Relaxed structures: Imm2 Cu2SnTe3(010) on Fddd TiSi2(010)

4 cells of Cu2SnTe3(010) on 5 of TiSi2(010), with [100] along [001]; the film is strained by −1.1% and −2.2% in the plane and +1.5% along its normal. The learned potential PET-MAD placed the film on the substrate, for up to three pairs of terminations. DFT then relaxed up to 6 Å on each side of the interface, with the rest of the substrate held and the rest of the film rigid, and the same atoms of each slab alone.

The strained slab of Imm2 Cu2SnTe3(010) alone (16 Cu, 8 Sn and 24 Te atoms), relaxed in r2SCAN+rVV10:
48
Lattice="0 8.5082 0 -11.9431 4.2541 0 0 0 25.6" pbc="T T F"
Te -4.386 1.98 7.042
Te -10.357 6.233 7.041
Te -4.385 6.234 7.041
Te -10.357 10.486 7.041
Cu -9.278 4.106 7.814
Cu -3.307 4.107 7.814
Cu -9.278 8.36 7.814
Cu -3.307 8.361 7.814
Sn -11.617 6.233 9.479
Sn -5.646 6.233 9.479
Sn -11.617 10.487 9.479
Sn -5.647 10.487 9.479
Te -7.522 4.106 9.593
Te -1.55 4.106 9.594
Te -7.522 8.36 9.594
Te -1.55 8.36 9.593
Cu -8.825 4.106 11.789
Cu -2.854 4.106 11.79
Cu -8.826 8.36 11.79
Cu -2.853 8.36 11.789
Te -4.216 1.979 11.867
Te -10.188 6.233 11.867
Te -4.216 6.233 11.867
Te -10.188 10.487 11.867
Te -7.188 4.104 13.736
Te -1.216 4.104 13.736
Te -7.188 8.358 13.736
Te -1.216 8.358 13.736
Cu -11.794 6.23 13.851
Cu -5.822 6.23 13.851
Cu -11.794 10.484 13.851
Cu -5.822 10.484 13.851
Te -4.516 1.977 16.054
Sn -8.617 4.105 16.134
Sn -2.645 4.105 16.134
Te -10.487 6.231 16.054
Te -4.516 6.231 16.054
Sn -8.617 8.36 16.134
Sn -2.645 8.36 16.134
Te -10.487 10.485 16.054
Cu -0.316 1.974 17.835
Cu -6.288 6.229 17.835
Cu -0.316 6.229 17.835
Cu -6.288 10.482 17.835
Te -7.387 4.104 18.586
Te -1.416 4.104 18.586
Te -7.387 8.358 18.586
Te -1.416 8.358 18.586
